Relaxed point defects in CuAg2PS4 (Pmn21)

Each is one defect in a periodic cell, named by the atoms that it adds and removes. Nearby atoms may have rearranged, and its site needn't be the most stable one. Unless it was free, the lattice is the bulk crystal's, which may come from another functional.

S in place of one Cu atom (Ag16Cu7P8S33, charge +1), loosely relaxed in r2SCAN:
64
Lattice="7.1964 6.9423 -6.363 7.1964 -6.9423 -6.363 -7.1964 6.9423 -6.363" pbc="T T T"
S 7.195 6.064 -17.109
Ag 5.435 4.726 -15.846
Ag 8.951 4.726 -15.845
S 3.629 7.922 -13.87
S 1.686 4.633 -13.255
S 5.489 4.724 -13.296
S 8.906 4.722 -13.295
S 1.715 11.583 -13.275
Cu 3.547 5.91 -12.768
P 0.001 5.706 -12.674
P -0.001 12.625 -12.716
Ag 1.582 2.117 -12.607
Ag 5.583 2.245 -12.615
Ag 8.809 2.242 -12.615
P 7.197 5.594 -12.552
Ag 1.72 9.12 -12.606
S 7.2 -1.137 -10.669
S 0.002 5.862 -10.625
S 3.578 -0.635 -10.484
S 10.815 -0.631 -10.486
S 7.199 5.764 -10.532
S 3.64 6.356 -10.483
S -2.072 2.317 -10.181
S 2.065 2.31 -10.182
S 5.394 2.19 -10.101
S 8.995 2.192 -10.101
S -1.895 9.19 -10.094
S 1.896 9.19 -10.096
Cu 7.195 0.864 -9.576
P 3.658 1.186 -9.563
P 10.731 1.189 -9.562
Cu 0 7.92 -9.641
Ag -2.024 4.71 -9.474
Ag 2.026 4.702 -9.481
P -3.598 8.156 -9.497
P 3.598 8.155 -9.499
Ag 5.208 -2.211 -9.382
Ag 9.196 -2.207 -9.377
Ag 5.175 4.63 -9.389
Ag 9.223 4.631 -9.387
S -0.007 1.263 -8.487
S 3.566 0.979 -7.507
S -3.593 8.007 -7.448
S 3.595 8.007 -7.45
S 7.198 0.576 -7.262
S 0 7.572 -7.326
S -1.724 4.781 -6.987
S 1.723 4.782 -6.992
S 5.512 -2.308 -6.895
S 5.481 4.638 -6.913
S 0.007 0.798 -6.594
Cu 3.65 -1.034 -6.407
P 0.001 5.764 -6.355
Cu -3.642 5.973 -6.412
Cu 3.642 5.971 -6.416
Ag 5.614 -4.819 -6.243
Ag 5.477 2.173 -6.241
Ag -2.076 2.48 -6.156
Ag 2.092 2.489 -6.153
S 3.558 -0.584 -4.121
S -1.886 2.258 -3.694
S 1.886 2.26 -3.693
Cu 0.001 0.949 -3.279
S -0.002 0.539 -1.022

Ag in place of one S atom (Ag17Cu8P8S31, charge +1), loosely relaxed in r2SCAN:
64
Lattice="7.1964 6.9423 -6.363 7.1964 -6.9423 -6.363 -7.1964 6.9423 -6.363" pbc="T T T"
S 7.204 5.863 -17.015
P 3.612 8.069 -15.844
Ag 5.32 4.662 -15.667
Ag 9.142 4.689 -15.701
S 3.741 7.846 -13.771
S 5.478 4.634 -13.189
S 1.68 4.677 -13.239
S 8.832 4.693 -13.229
S 1.713 11.547 -13.238
Ag 1.541 2.182 -12.659
P -0.011 5.739 -12.658
Cu 3.578 5.831 -12.674
P 7.146 5.828 -12.687
P -0.014 12.578 -12.704
Ag 1.759 9.067 -12.553
Ag 5.539 2.21 -12.485
Ag 8.823 2.281 -12.518
S 7.186 -1.105 -10.63
S 0.002 5.917 -10.617
S 7.182 5.851 -10.613
S 3.547 -0.642 -10.509
S 10.856 -0.661 -10.447
S 3.655 6.336 -10.398
Cu 0.067 1.138 -10.313
S 1.95 2.321 -10.141
S -1.918 9.171 -10.094
S 5.301 2.184 -9.983
S 9.119 2.178 -10.002
S 1.902 9.177 -10.042
S -1.845 2.257 -9.928
Cu 7.195 0.873 -9.527
P 3.569 1.15 -9.53
Ag -1.992 4.768 -9.503
Cu -0.001 7.937 -9.534
P -3.615 8.136 -9.491
Ag 5.179 -2.201 -9.353
Ag 9.166 -2.237 -9.378
Ag 5.288 4.657 -9.361
Ag 9.095 4.67 -9.384
Ag 1.958 4.751 -9.434
P 3.597 8.134 -9.428
Ag -0.578 0.89 -7.689
S 3.378 0.895 -7.48
S -3.618 8.005 -7.442
S 3.605 8.021 -7.376
S 7.174 0.623 -7.231
S -0.001 7.604 -7.238
S -1.693 4.777 -7.007
S 5.494 -2.288 -6.856
S 1.702 4.757 -6.944
S 5.46 4.596 -6.847
Cu 3.59 -1.108 -6.387
Cu -3.614 5.956 -6.448
Cu 3.628 5.964 -6.406
P 0.005 5.776 -6.318
Ag 5.298 2.073 -6.241
Ag 1.921 2.394 -6.191
Ag 5.659 -4.759 -6.142
Ag -2.234 2.601 -6.039
S 3.516 -0.609 -4.097
S 1.865 2.244 -3.704
S -1.887 2.253 -3.633
Cu -0.015 0.96 -3.298
S -0.038 0.498 -0.968

Ag in place of one S atom (Ag17Cu8P8S31, charge -1), loosely relaxed in r2SCAN:
64
Lattice="7.1964 6.9423 -6.363 7.1964 -6.9423 -6.363 -7.1964 6.9423 -6.363" pbc="T T T"
S 7.194 6.242 -17.017
P 3.622 8.112 -15.845
Ag 5.621 4.83 -15.536
Ag 8.741 4.829 -15.55
S 3.737 7.933 -13.78
S 1.668 4.751 -13.281
S 5.442 4.438 -13.068
S 8.913 4.527 -13.077
S 1.7 11.586 -13.131
Ag 1.388 2.276 -12.82
Cu 3.637 5.881 -12.724
P -0.017 12.669 -12.68
P -0.021 5.778 -12.633
Ag 8.923 2.095 -12.459
P 7.158 5.55 -12.458
Ag 1.812 9.09 -12.53
Ag 5.42 2.009 -12.431
S 7.207 -1.053 -10.588
S 0 5.898 -10.581
S 10.89 -0.669 -10.364
S 2.113 2.383 -10.373
S 7.185 5.627 -10.394
S 3.625 6.323 -10.438
S 3.501 -0.683 -10.35
S -2.089 2.394 -10.3
S 9.063 2.157 -9.952
S -1.916 9.212 -9.994
S 1.916 9.216 -10.021
Cu 0.012 1.595 -9.943
S 5.338 2.136 -9.93
Cu -0.004 7.956 -9.552
Ag 9.14 -2.35 -9.466
P 3.577 1.156 -9.466
P 3.619 8.14 -9.492
P -3.66 8.163 -9.488
Ag 5.283 -2.285 -9.412
Cu 7.208 0.896 -9.432
Ag 9.254 4.616 -9.266
Ag -1.949 4.72 -9.296
Ag 1.963 4.737 -9.32
Ag 5.146 4.598 -9.24
Ag -0.222 0.247 -7.814
Ag 0.983 2.552 -7.605
S 3.31 1.072 -7.426
S -3.721 7.985 -7.438
S 3.657 7.981 -7.445
S 7.171 0.683 -7.151
S -0.008 7.604 -7.234
S 5.453 -2.161 -6.884
S -1.739 4.783 -6.816
S 1.73 4.78 -6.792
S 5.479 4.603 -6.743
Ag 5.693 -4.651 -6.405
Cu 3.522 -0.942 -6.334
Ag -1.434 2.217 -6.343
P -0.009 5.794 -6.28
Cu -3.645 6.004 -6.291
Cu 3.671 5.994 -6.305
Ag 5.282 2.056 -6.134
S 3.592 -0.618 -4.042
S 1.912 2.205 -3.912
S -1.874 2.216 -3.791
Cu 0.037 0.924 -3.491
S -0.054 0.472 -1.104

Ag in place of one S atom (Ag17Cu8P8S31, charge -3), loosely relaxed in r2SCAN:
64
Lattice="7.1964 6.9423 -6.363 7.1964 -6.9423 -6.363 -7.1964 6.9423 -6.363" pbc="T T T"
S 7.182 6.277 -16.067
P 3.616 8.129 -15.857
Ag 5.364 4.658 -15.491
Ag 9.01 4.661 -15.483
S 3.812 7.916 -13.811
S 1.66 4.669 -13.258
S 1.743 11.489 -13.325
S 5.406 4.412 -12.961
S 8.956 4.405 -12.955
Cu 3.602 5.846 -12.832
Ag 1.404 2.062 -12.672
P -0.023 5.721 -12.655
Ag 1.856 9.093 -12.575
P -0.016 12.535 -12.591
P 7.181 5.532 -12.518
Ag 5.481 1.981 -12.408
Ag 8.871 1.971 -12.412
S 7.165 -1.13 -10.621
S -0.02 5.846 -10.599
S 3.427 -0.602 -10.482
S 10.929 -0.603 -10.469
S 7.178 5.792 -10.454
S 3.61 6.433 -10.52
S 2.029 2.447 -10.24
S -2.088 2.456 -10.226
Cu -0.033 1.532 -10.021
S -1.869 9.214 -10.044
S 1.822 9.205 -10.035
S 9.027 2.142 -9.924
S 5.308 2.158 -9.925
Cu -0.031 7.912 -9.598
Cu 7.16 0.839 -9.473
P 3.528 1.188 -9.504
P -3.619 8.218 -9.494
P 3.581 8.216 -9.493
Ag 5.05 -2.186 -9.396
Ag 9.272 -2.171 -9.412
Ag 5.132 4.703 -9.399
Ag 9.228 4.695 -9.413
Ag 2.053 4.834 -9.368
Ag -2.105 4.853 -9.376
Ag -0.005 0.542 -7.578
S 3.331 0.977 -7.459
S -3.66 7.997 -7.454
S 3.629 8.012 -7.452
S -0.025 7.583 -7.275
S 7.169 0.627 -7.166
S 5.5 -2.29 -6.89
S 5.406 4.557 -6.949
S -1.772 4.827 -6.914
S 1.735 4.837 -6.905
Cu 3.564 -1.105 -6.516
Cu -3.737 5.958 -6.406
Cu 3.697 5.983 -6.395
Ag 5.77 -4.915 -6.266
Ag -1.414 2.405 -6.32
Ag 1.375 2.421 -6.309
P -0.022 5.771 -6.324
Ag 5.286 2.153 -6.224
Cu -0.011 1.086 -4.542
S 3.54 -0.497 -4.176
S -1.972 2.326 -3.747
S 1.937 2.337 -3.74
S -0.016 0.335 -1.094

Ag in place of one S atom (Ag17Cu8P8S31, charge -2, atomic moments summing to 0.7 μB), loosely relaxed in r2SCAN:
64
Lattice="7.1964 6.9423 -6.363 7.1964 -6.9423 -6.363 -7.1964 6.9423 -6.363" pbc="T T T"
S 7.182 6.169 -15.983
P 3.631 8.129 -15.868
Ag 5.275 4.609 -15.539
Ag 9.103 4.616 -15.536
S 3.83 7.939 -13.817
S 1.665 4.677 -13.257
S 1.727 11.513 -13.274
S 5.42 4.484 -12.984
S 8.925 4.468 -12.981
Cu 3.586 5.886 -12.832
Ag 1.41 2.075 -12.664
P -0.023 5.729 -12.657
Ag 1.851 9.091 -12.593
P -0.018 12.6 -12.587
P 7.176 5.552 -12.487
Ag 5.476 2.036 -12.418
Ag 8.878 2.02 -12.416
S 7.17 -1.119 -10.619
S -0.022 5.859 -10.603
S 3.437 -0.599 -10.495
S 10.921 -0.601 -10.483
S 3.627 6.412 -10.508
S 7.175 5.772 -10.437
S -2.035 2.432 -10.2
S 1.985 2.425 -10.212
Cu -0.028 1.385 -10.127
S -1.889 9.191 -10.061
S 1.843 9.189 -10.053
S 5.298 2.163 -9.933
S 9.048 2.158 -9.932
Cu -0.026 7.915 -9.584
Cu 7.17 0.85 -9.478
P 3.52 1.187 -9.512
P -3.634 8.2 -9.497
P 3.592 8.198 -9.498
Ag 5.069 -2.178 -9.396
Ag 9.266 -2.169 -9.404
Ag 5.118 4.682 -9.359
Ag 9.238 4.683 -9.364
Ag -2.089 4.845 -9.388
Ag 2.032 4.831 -9.381
Ag -0.01 0.515 -7.574
S 3.319 0.989 -7.461
S -3.654 8.01 -7.45
S 3.62 8.024 -7.452
S -0.023 7.602 -7.263
S 7.173 0.633 -7.177
S 5.49 -2.275 -6.89
S 5.422 4.581 -6.905
S -1.75 4.815 -6.919
S 1.719 4.822 -6.91
Cu 3.56 -1.077 -6.495
Cu -3.712 5.956 -6.436
Cu 3.673 5.982 -6.425
Ag 5.755 -4.896 -6.269
Ag -1.429 2.395 -6.299
Ag 1.394 2.401 -6.29
P -0.019 5.784 -6.319
Ag 5.299 2.153 -6.24
Cu -0.021 1.059 -4.525
S 3.519 -0.52 -4.156
S -1.954 2.319 -3.736
S 1.91 2.323 -3.728
S -0.018 0.379 -1.116

Cu in place of one S atom (Ag16Cu9P8S31, charge +1), relaxed in r2SCAN:
64
Lattice="7.1964 6.9423 -6.363 7.1964 -6.9423 -6.363 -7.1964 6.9423 -6.363" pbc="T T T"
S 7.202 5.883 -16.997
Ag 9.137 4.692 -15.722
Ag 5.313 4.715 -15.629
S 3.77 7.923 -13.842
Cu 5.851 7.199 -13.653
S 1.687 4.693 -13.262
S 8.842 4.716 -13.251
S 5.468 4.492 -13.154
S 1.722 11.561 -13.222
Cu 3.626 5.856 -12.757
P 0.006 5.761 -12.667
P -0.003 12.602 -12.686
Ag 1.514 2.207 -12.573
Ag 8.858 2.291 -12.556
P 7.119 5.745 -12.641
Ag 5.515 2.072 -12.47
Ag 1.719 9.098 -12.526
S 7.201 -1.101 -10.645
S 7.198 5.796 -10.576
S 0.02 5.926 -10.627
S 3.541 -0.624 -10.486
S 10.866 -0.643 -10.485
S 3.674 6.361 -10.456
Cu -0.014 1.146 -10.258
S -1.909 2.319 -10.108
S 1.902 2.306 -10.071
S -1.912 9.182 -10.071
S 5.29 2.182 -9.987
S 9.087 2.185 -10.03
S 1.918 9.182 -10.041
P 10.823 1.179 -9.597
Cu -0.011 7.952 -9.562
Cu 7.186 0.891 -9.546
P 3.554 1.165 -9.502
Ag -1.96 4.784 -9.485
Ag 2.006 4.766 -9.481
P -3.614 8.142 -9.47
P 3.621 8.145 -9.457
Ag 5.195 -2.193 -9.381
Ag 9.168 -2.219 -9.396
Ag 5.243 4.649 -9.355
Ag 9.137 4.654 -9.357
S 3.405 0.915 -7.454
S -3.657 8.003 -7.428
S 3.631 8.022 -7.409
S 7.217 0.645 -7.25
S 0.026 7.615 -7.26
S -1.686 4.804 -7.006
S 1.714 4.794 -6.994
S 5.508 -2.238 -6.888
S 5.479 4.612 -6.853
Cu 3.583 -1.088 -6.353
Cu -3.613 5.953 -6.432
Cu 3.637 5.965 -6.425
Ag 5.697 -4.73 -6.254
P 0.02 5.796 -6.331
Ag 5.345 2.091 -6.225
Ag -2.071 2.586 -6.05
Ag 2.183 2.559 -6.107
S 3.531 -0.6 -4.081
S 1.871 2.248 -3.69
S -1.855 2.257 -3.64
Cu 0.009 0.934 -3.31
S 0.009 0.499 -0.98

Cu in place of one S atom (Ag16Cu9P8S31, charge -1), loosely relaxed in r2SCAN:
64
Lattice="7.1964 6.9423 -6.363 7.1964 -6.9423 -6.363 -7.1964 6.9423 -6.363" pbc="T T T"
S 7.201 6.205 -17.003
P 3.617 8.088 -15.834
Ag 5.619 4.791 -15.61
Ag 8.782 4.783 -15.612
S 3.753 7.964 -13.771
S 1.711 4.776 -13.269
S 5.47 4.521 -13.132
S 8.937 4.524 -13.13
S 1.704 11.59 -13.127
Ag 1.489 2.312 -12.814
Cu 3.668 5.938 -12.677
P 0.003 5.784 -12.638
P 0.002 12.687 -12.63
Ag 5.447 2.108 -12.458
Ag 8.953 2.112 -12.458
P 7.203 5.579 -12.539
Ag 1.812 9.086 -12.512
S 7.2 -1.012 -10.576
S 0.004 5.906 -10.587
S 7.202 5.647 -10.469
S 3.582 6.292 -10.393
S 3.548 -0.697 -10.333
S 10.849 -0.698 -10.332
S -2.02 2.288 -10.303
S 2.025 2.29 -10.306
S 5.31 2.178 -9.962
S 9.086 2.178 -9.962
S -1.912 9.205 -10.014
S 1.919 9.202 -10.015
Cu 7.198 0.96 -9.458
P 3.582 1.146 -9.472
Cu 0.002 7.958 -9.548
P -3.643 8.146 -9.501
P 3.65 8.142 -9.501
Ag 5.334 -2.396 -9.449
Ag 9.061 -2.397 -9.448
Cu 0.004 1.751 -9.377
Ag -1.897 4.633 -9.322
Ag 1.904 4.634 -9.32
Ag 5.179 4.643 -9.263
Ag 9.224 4.643 -9.262
Cu -0.001 0.389 -7.375
S 3.447 1.025 -7.409
S -3.675 7.999 -7.447
S 3.682 8.001 -7.448
S 7.199 0.684 -7.173
Ag -1.352 2.469 -7.156
S 0.005 7.648 -7.225
Ag 1.355 2.468 -7.15
S 5.491 -2.166 -6.906
S 5.495 4.649 -6.765
S -1.759 4.879 -6.803
S 1.764 4.879 -6.8
Ag 5.713 -4.63 -6.447
Cu 3.542 -0.996 -6.311
P 0.002 5.842 -6.271
Cu -3.704 6.042 -6.262
Cu 3.707 6.046 -6.26
Ag 5.391 2.145 -6.148
S 3.622 -0.647 -4.028
S -1.893 2.164 -3.904
S 1.899 2.165 -3.908
Cu 0.004 0.907 -3.424
S 0.002 0.506 -1.049

Cu in place of one S atom (Ag16Cu9P8S31, charge -3), loosely relaxed in r2SCAN:
64
Lattice="7.1964 6.9423 -6.363 7.1964 -6.9423 -6.363 -7.1964 6.9423 -6.363" pbc="T T T"
S 7.156 6.378 -15.89
P 3.624 8.092 -15.896
Ag 5.569 4.533 -15.491
Ag 8.688 4.498 -15.52
S 3.727 7.918 -13.838
S 1.669 4.721 -13.343
S 1.715 11.63 -13.288
S 5.425 4.436 -12.918
S 8.924 4.47 -12.944
Cu 3.627 5.859 -12.848
Ag 1.44 2.25 -12.677
P -0.017 5.761 -12.709
Ag 1.823 9.201 -12.65
P -0.025 12.708 -12.571
Ag 5.486 1.969 -12.482
Ag 8.882 2.016 -12.509
P 7.169 5.597 -12.475
S -0.011 5.854 -10.655
S 7.196 -1.096 -10.635
S 10.937 -0.647 -10.473
S 3.601 6.369 -10.528
S 3.399 -0.651 -10.43
S 7.183 5.732 -10.398
S -2.026 2.378 -10.241
S 1.97 2.385 -10.204
S -1.909 9.19 -10.093
S 1.867 9.191 -10.114
S 5.288 2.124 -9.989
S 9.059 2.137 -10.008
Cu -0.016 7.912 -9.641
P 3.619 8.175 -9.561
Ag 5.151 -2.269 -9.527
Ag 9.251 -2.296 -9.524
Cu 7.18 0.882 -9.513
P 3.519 1.152 -9.504
Ag 5.121 4.617 -9.403
Ag 9.223 4.611 -9.384
Ag 2.035 4.779 -9.357
Ag -2.001 4.742 -9.333
Cu -0.031 1.825 -9.244
Cu -0.059 0.262 -7.488
S -3.703 8.045 -7.497
S 3.651 8.019 -7.519
S 3.428 0.986 -7.444
S -0.008 7.565 -7.324
S 7.184 0.672 -7.21
S 5.478 -2.2 -6.975
S 5.451 4.67 -6.942
S 1.734 4.801 -6.872
Ag -1.364 2.315 -6.791
S -1.793 4.838 -6.848
Ag 1.309 2.247 -6.694
Ag 5.679 -4.674 -6.363
Cu 3.539 -1.054 -6.408
Cu 3.663 6.01 -6.408
Cu -3.723 6.058 -6.358
Ag 5.358 2.249 -6.262
P -0.014 5.766 -6.335
S 3.585 -0.598 -4.119
S -1.931 2.248 -3.907
S 1.893 2.223 -3.908
Cu -0.026 0.975 -3.374
P 3.546 1.219 -3.178
S -0.027 0.557 -1.064

Cu in place of one S atom (Ag16Cu9P8S31, charge -2, atomic moments summing to 0.7 μB), relaxed in r2SCAN:
64
Lattice="7.1964 6.9423 -6.363 7.1964 -6.9423 -6.363 -7.1964 6.9423 -6.363" pbc="T T T"
S 7.169 6.408 -16.101
P 3.604 8.104 -15.892
Ag 8.786 4.645 -15.461
Ag 5.555 4.646 -15.45
S 3.7 7.931 -13.826
S 1.674 4.718 -13.31
S 1.706 11.606 -13.297
S 5.431 4.458 -12.914
S 8.917 4.466 -12.922
Cu 3.619 5.888 -12.804
Ag 1.442 2.236 -12.661
P -0.018 5.759 -12.692
Ag 1.768 9.184 -12.597
P -0.027 12.683 -12.609
Ag 5.492 1.977 -12.504
Ag 8.859 1.99 -12.51
P 7.173 5.586 -12.441
S 7.175 -1.102 -10.63
S -0.014 5.873 -10.638
S 3.432 -0.635 -10.46
S 10.911 -0.637 -10.468
S 3.588 6.393 -10.511
S 7.175 5.783 -10.389
S -2.054 2.418 -10.209
S 2.006 2.423 -10.192
S -1.906 9.235 -10.056
S 1.876 9.247 -10.065
S 5.301 2.142 -10.005
S 9.046 2.148 -10.009
Cu -0.006 7.945 -9.645
Ag 5.145 -2.258 -9.483
Ag 9.205 -2.259 -9.483
Cu 7.177 0.881 -9.514
P 3.545 1.162 -9.518
P 3.613 8.197 -9.538
Cu -0.024 1.722 -9.435
Ag 5.115 4.631 -9.405
Ag 9.223 4.632 -9.389
Ag -2.034 4.809 -9.339
Ag 2.025 4.82 -9.334
Cu -0.031 0.118 -7.631
S 3.464 0.978 -7.451
S -3.699 8.022 -7.49
S 3.648 8.004 -7.494
S -0.018 7.516 -7.324
S 7.176 0.663 -7.212
S 5.484 -2.221 -6.947
S -1.763 4.734 -6.854
S 1.704 4.714 -6.855
S 5.445 4.657 -6.947
Ag -1.363 2.184 -6.81
Ag 1.337 2.135 -6.728
Cu 3.541 -1.059 -6.411
Cu -3.686 5.995 -6.403
Cu 3.629 5.969 -6.414
Ag 5.691 -4.702 -6.325
P -0.023 5.723 -6.322
Ag 5.392 2.243 -6.224
S 3.569 -0.559 -4.13
S -1.935 2.27 -3.891
S 1.899 2.268 -3.896
Cu -0.017 1.033 -3.387
P 3.547 1.25 -3.172
S -0.023 0.543 -1.069

Cu in place of one P atom (Ag16Cu9P7S32, charge -4), relaxed in r2SCAN:
64
Lattice="7.1964 6.9423 -6.363 7.1964 -6.9423 -6.363 -7.1964 6.9423 -6.363" pbc="T T T"
S 7.196 5.861 -16.979
P 3.625 8.161 -15.857
Ag 5.148 4.695 -15.767
Ag 9.248 4.693 -15.77
S 3.603 7.973 -13.828
S 1.887 4.588 -13.28
S 5.498 4.714 -13.257
S 8.89 4.717 -13.259
S 1.701 11.661 -13.267
Cu 3.584 5.918 -12.82
Cu -0.012 5.714 -12.701
P 7.193 5.712 -12.661
P -0.002 12.705 -12.677
Ag 1.674 2.286 -12.576
Ag 5.496 2.265 -12.618
Ag 8.896 2.267 -12.622
Ag 1.521 9.18 -12.547
S 7.196 5.839 -10.598
S 7.195 -0.964 -10.538
S 3.614 -0.572 -10.499
S 10.776 -0.573 -10.498
S -0.002 5.832 -10.459
S 3.543 6.34 -10.524
S 5.23 2.299 -10.129
S 9.158 2.298 -10.131
S -1.894 9.189 -10.053
S 1.892 9.187 -10.054
S 1.856 2.249 -10.042
S -1.866 2.254 -10.042
Cu -0.007 0.975 -9.588
Cu 7.197 1.116 -9.535
P 3.568 1.22 -9.496
Cu -0.005 7.843 -9.543
P -3.602 8.117 -9.527
P 3.598 8.115 -9.524
Ag 5.102 4.726 -9.399
Ag 9.294 4.726 -9.397
Ag 5.197 -2.212 -9.316
Ag 9.197 -2.21 -9.315
Ag -1.828 4.711 -9.317
Ag 1.82 4.703 -9.321
S 3.598 1.038 -7.468
S -3.594 7.939 -7.485
S 3.593 7.939 -7.482
S 7.193 0.762 -7.359
S -0.002 0.581 -7.271
S -0.001 7.574 -7.181
S 5.296 -2.361 -6.916
S 5.489 4.722 -6.904
S -1.701 4.693 -6.788
S 1.694 4.692 -6.789
Cu 3.605 -1.019 -6.464
Cu -3.607 5.945 -6.416
Cu 3.597 5.944 -6.415
Ag 5.531 -4.662 -6.213
Ag -1.659 2.208 -6.232
Ag 1.663 2.205 -6.237
Ag 5.679 2.243 -6.182
P -0.002 5.774 -6.2
S 3.649 -0.6 -4.167
S -1.886 2.214 -3.731
S 1.883 2.218 -3.734
Cu 0 0.95 -3.195
S 0.003 0.647 -0.865

Cu in place of one P atom (Ag16Cu9P7S32, charge -3, atomic moments summing to 0.9 μB), loosely relaxed in r2SCAN:
64
Lattice="7.1964 6.9423 -6.363 7.1964 -6.9423 -6.363 -7.1964 6.9423 -6.363" pbc="T T T"
S 7.196 5.867 -16.99
P 3.609 8.157 -15.851
Ag 5.151 4.71 -15.781
Ag 9.244 4.709 -15.781
S 3.567 7.971 -13.814
S 1.832 4.572 -13.283
S 5.493 4.716 -13.268
S 8.892 4.715 -13.268
S 1.7 11.655 -13.269
Cu 3.566 5.883 -12.829
Cu -0.005 5.738 -12.695
P 7.194 5.73 -12.669
P -0.002 12.697 -12.685
Ag 1.67 2.257 -12.561
Ag 5.485 2.265 -12.613
Ag 8.905 2.264 -12.614
Ag 1.522 9.177 -12.537
S 7.197 5.849 -10.614
S 7.194 -0.967 -10.537
S 3.624 -0.573 -10.495
S 10.766 -0.574 -10.493
S 3.526 6.338 -10.516
S 0 5.871 -10.449
S 5.238 2.305 -10.12
S 9.151 2.304 -10.122
S -1.879 2.248 -10.035
S 1.871 2.245 -10.034
S -1.894 9.203 -10.048
S 1.891 9.201 -10.047
Cu -0.006 0.975 -9.598
Cu 7.196 1.128 -9.546
P 3.583 1.215 -9.488
Cu -0.005 7.88 -9.542
P -3.595 8.122 -9.524
P 3.592 8.121 -9.522
Ag 5.11 4.744 -9.406
Ag 9.286 4.744 -9.402
Ag 5.21 -2.221 -9.331
Ag 9.18 -2.22 -9.33
Ag -1.809 4.707 -9.309
Ag 1.807 4.703 -9.307
S 3.627 1.026 -7.452
S -3.596 7.946 -7.481
S 3.594 7.946 -7.48
S 7.192 0.769 -7.367
S -0.002 0.596 -7.279
S -0.002 7.575 -7.184
S 5.357 -2.375 -6.921
S 5.492 4.716 -6.909
S -1.696 4.693 -6.789
S 1.691 4.692 -6.786
Cu 3.624 -1.063 -6.468
Cu -3.604 5.942 -6.424
Cu 3.598 5.942 -6.421
Ag 5.529 -4.689 -6.199
Ag -1.686 2.197 -6.235
Ag 1.685 2.195 -6.237
Ag 5.672 2.242 -6.175
P -0.002 5.778 -6.201
S 3.668 -0.603 -4.155
S -1.891 2.211 -3.733
S 1.888 2.212 -3.735
Cu -0.002 0.95 -3.197
S 0.001 0.636 -0.876

P in place of one Ag atom (Ag15Cu8P9S32, charge +2), loosely relaxed in r2SCAN:
64
Lattice="7.1964 6.9423 -6.363 7.1964 -6.9423 -6.363 -7.1964 6.9423 -6.363" pbc="T T T"
S 7.233 5.825 -16.936
P 3.637 8.157 -15.86
Ag 9.207 4.641 -15.682
Ag 5.221 4.732 -15.675
S 3.651 8.067 -13.807
S 5.473 4.715 -13.192
S 8.906 4.66 -13.183
S 1.731 4.85 -13.246
S 1.737 11.582 -13.231
P 1.665 1.817 -13.036
P 0.023 5.824 -12.687
Cu 3.608 6.071 -12.722
Ag 8.814 2.171 -12.593
P 7.205 5.729 -12.636
Ag 1.658 9.093 -12.555
P 0.034 12.527 -12.583
Ag 5.459 2.257 -12.527
S 7.207 -1.022 -10.648
S -0.014 5.923 -10.628
S 7.208 5.9 -10.584
S 3.609 -0.637 -10.356
S 10.831 -0.604 -10.447
S 3.588 6.339 -10.431
S -1.838 2.24 -10.082
S 1.92 2.184 -10.148
S 9.13 2.246 -10.096
S 1.9 9.185 -10.062
S 5.305 2.247 -10.025
S -1.93 9.205 -10.002
Cu 0.058 0.971 -9.6
Cu 7.229 0.999 -9.591
Cu -0.002 7.934 -9.589
P 3.616 1.193 -9.452
Ag 1.917 4.624 -9.486
P 3.607 8.145 -9.477
Ag 5.323 -2.258 -9.417
Ag 9.134 -2.149 -9.351
Ag -1.942 4.711 -9.406
Ag 5.224 4.712 -9.421
Ag 9.147 4.671 -9.384
S 3.538 1.087 -7.396
S 3.629 7.996 -7.425
S 0.013 0.574 -7.275
S 7.127 0.707 -7.285
S -0.108 7.598 -7.281
S -3.735 7.914 -7.346
S 1.689 4.756 -6.956
S 5.536 -2.194 -6.923
S -1.719 4.708 -6.896
S 5.497 4.716 -6.894
Cu 3.594 -0.994 -6.451
Cu 3.58 5.974 -6.378
Ag 1.536 2.326 -6.265
P -0.022 5.781 -6.328
Cu -3.589 5.907 -6.265
Ag 5.462 -4.619 -6.218
Ag -1.551 2.249 -6.209
Ag 5.539 2.268 -6.157
S 3.571 -0.603 -4.136
S -1.891 2.25 -3.705
S 1.867 2.304 -3.738
P 3.539 1.22 -3.276
Cu 0.008 1.021 -3.195
S 0.031 0.575 -0.885

P in place of one Ag atom (Ag15Cu8P9S32, charge +1, atomic moments summing to 0.6 μB), loosely relaxed in r2SCAN:
64
Lattice="7.1964 6.9423 -6.363 7.1964 -6.9423 -6.363 -7.1964 6.9423 -6.363" pbc="T T T"
S 7.219 5.846 -16.945
P 3.63 8.162 -15.863
Ag 5.215 4.741 -15.687
Ag 9.186 4.668 -15.69
S 3.662 8.072 -13.815
S 5.471 4.705 -13.202
S 8.902 4.653 -13.202
S 1.745 4.834 -13.225
S 1.729 11.572 -13.23
P 1.643 1.762 -13.096
P 0.045 5.82 -12.679
Cu 3.617 6.071 -12.741
Ag 8.831 2.169 -12.584
P 7.204 5.721 -12.65
P 0.027 12.535 -12.59
Ag 5.419 2.24 -12.52
Ag 1.679 9.096 -12.542
S 7.198 -1.01 -10.628
S -0.008 5.936 -10.621
S 7.207 5.887 -10.599
S 3.59 -0.609 -10.36
S 10.811 -0.602 -10.443
S 3.614 6.347 -10.444
S -1.853 2.244 -10.108
S 1.896 2.248 -10.057
S 9.115 2.244 -10.088
S 1.913 9.19 -10.053
S 5.288 2.242 -10.02
S -1.909 9.199 -9.992
Cu 0.035 0.989 -9.595
Cu 7.208 1.006 -9.552
Cu 0.012 7.938 -9.567
Ag 1.926 4.697 -9.451
P 3.616 8.144 -9.48
Ag 5.296 -2.227 -9.394
P 3.568 1.224 -9.435
Ag -1.927 4.7 -9.404
Ag 5.227 4.696 -9.407
Ag 9.156 4.677 -9.386
Ag 9.117 -2.168 -9.338
S 3.568 1.049 -7.387
S -3.733 7.888 -7.398
S 3.636 7.992 -7.427
S 0.01 0.567 -7.282
S 7.136 0.706 -7.255
S -0.107 7.604 -7.26
S 5.556 -2.212 -6.907
S -1.721 4.714 -6.887
S 5.491 4.708 -6.886
S 1.679 4.765 -6.926
Cu 3.62 -1.026 -6.45
Cu 3.583 5.972 -6.367
Ag 1.577 2.315 -6.295
P -0.027 5.786 -6.306
Cu -3.61 5.905 -6.259
Ag 5.525 -4.656 -6.248
Ag -1.542 2.261 -6.205
Ag 5.509 2.265 -6.139
S 3.585 -0.615 -4.145
S 1.889 2.3 -3.761
S -1.893 2.274 -3.703
Cu 0.007 1.034 -3.297
P 3.555 1.207 -3.275
S 0.019 0.534 -0.974
